Relaxed crystal structures

RbMn2O3 (C2221), relaxed in r2SCAN+U:
{"group": "C222_1", "cell": {"a": 9.379, "b": 7.39, "c": 5.543}, "sites": [["Rb", "4b", 0, 0.6308, 0.25], ["Mn", "4a", 0.1779, 0, 0], ["Mn", "4a", 0.8517, 0, 0], ["O", "4b", 0, 0.0265, 0.25], ["O", "8c", 0.2717, 0.8904, 0.2884]]}

MnO (P-43m), relaxed in r2SCAN+U:
{"group": "P-43m", "cell": {"a": 5.11}, "sites": [["Mn", "1a", 0, 0, 0], ["Mn", "3d", 0.5, 0, 0], ["O", "4e", 0.2194, 0.2194, 0.2194]]}
